Relaxed structures: MgCl2 on MoSTe

In the stack, the two sheets are strained by up to about 3% to share a cell.

The stack (Cl32Mg16Mo19S19Te19), relaxed in r2SCAN+rVV10:
105
Lattice="14.5496 0 0 7.2748 12.6003 0 0 0 23.7171" pbc="T T F"
S 3.83 0.443 6.995
S 9.571 1.106 6.991
S 15.314 1.768 6.994
S 6.508 2.432 6.995
S 12.251 3.096 6.995
S 3.446 3.758 6.992
S 9.19 4.422 6.995
S 14.931 5.085 6.992
S 6.125 5.748 6.995
S 11.869 6.411 6.995
S 17.612 7.074 6.994
S 8.806 7.736 6.992
S 14.549 8.401 6.995
S 5.742 9.063 6.995
S 11.487 9.727 6.992
S 17.229 10.389 6.993
S 8.423 11.055 6.994
S 14.166 11.716 6.994
S 19.91 12.379 6.994
Mo 14.549 0.001 8.468
Mo 5.743 0.665 8.469
Mo 11.488 1.326 8.466
Mo 2.678 1.988 8.467
Mo 8.423 2.655 8.466
Mo 14.165 3.317 8.467
Mo 5.36 3.979 8.468
Mo 11.104 4.642 8.47
Mo 16.847 5.306 8.464
Mo 8.039 5.967 8.468
Mo 13.782 6.634 8.468
Mo 4.979 7.295 8.469
Mo 10.72 7.957 8.466
Mo 16.464 8.621 8.469
Mo 7.656 9.286 8.465
Mo 13.401 9.948 8.468
Mo 19.142 10.61 8.469
Mo 10.34 11.274 8.467
Mo 16.079 11.936 8.465
Te 3.829 0.441 10.369
Te 9.573 1.104 10.353
Te 15.312 1.771 10.367
Te 6.511 2.434 10.366
Te 12.253 3.094 10.367
Te 3.441 3.754 10.359
Te 9.191 4.422 10.367
Te 14.933 5.09 10.358
Te 6.125 5.746 10.368
Te 11.866 6.41 10.368
Te 17.617 7.071 10.362
Te 8.801 7.739 10.357
Te 14.551 8.401 10.368
Te 5.743 9.067 10.367
Te 11.487 9.721 10.361
Te 17.225 10.389 10.365
Te 8.429 11.055 10.36
Te 14.164 11.72 10.365
Te 19.908 12.376 10.367
Cl 2.131 1.221 13.974
Cl 5.765 1.217 13.973
Cl 9.401 1.222 13.99
Cl 13.041 1.224 13.973
Cl 3.951 4.376 13.982
Cl 7.583 4.371 13.973
Cl 11.221 4.373 13.971
Cl 14.859 4.364 13.984
Cl 5.765 7.519 13.973
Cl 9.41 7.519 13.985
Cl 13.041 7.521 13.973
Cl 16.673 7.524 13.978
Cl 7.579 10.667 13.981
Cl 11.219 10.677 13.979
Cl 14.862 10.667 13.976
Cl 18.502 10.672 13.975
Mg 0.312 0.17 15.346
Mg 3.95 0.169 15.346
Mg 7.586 0.169 15.346
Mg 11.225 0.169 15.346
Mg 2.131 3.318 15.346
Mg 5.769 3.319 15.345
Mg 9.406 3.321 15.346
Mg 13.042 3.319 15.345
Mg 3.95 6.47 15.346
Mg 7.586 6.468 15.346
Mg 11.225 6.469 15.345
Mg 14.861 6.47 15.346
Mg 5.768 9.619 15.345
Mg 9.406 9.62 15.347
Mg 13.043 9.619 15.346
Mg 16.68 9.619 15.345
Cl 3.947 2.269 16.708
Cl 7.584 2.27 16.708
Cl 11.223 2.27 16.708
Cl 14.86 2.268 16.709
Cl 5.767 5.42 16.709
Cl 9.403 5.419 16.708
Cl 13.04 5.42 16.708
Cl 16.678 5.42 16.708
Cl 7.584 8.569 16.708
Cl 11.223 8.57 16.708
Cl 14.859 8.57 16.709
Cl 18.497 8.57 16.708
Cl 9.403 11.72 16.708
Cl 13.041 11.719 16.708
Cl 16.678 11.719 16.708
Cl 20.315 11.72 16.709
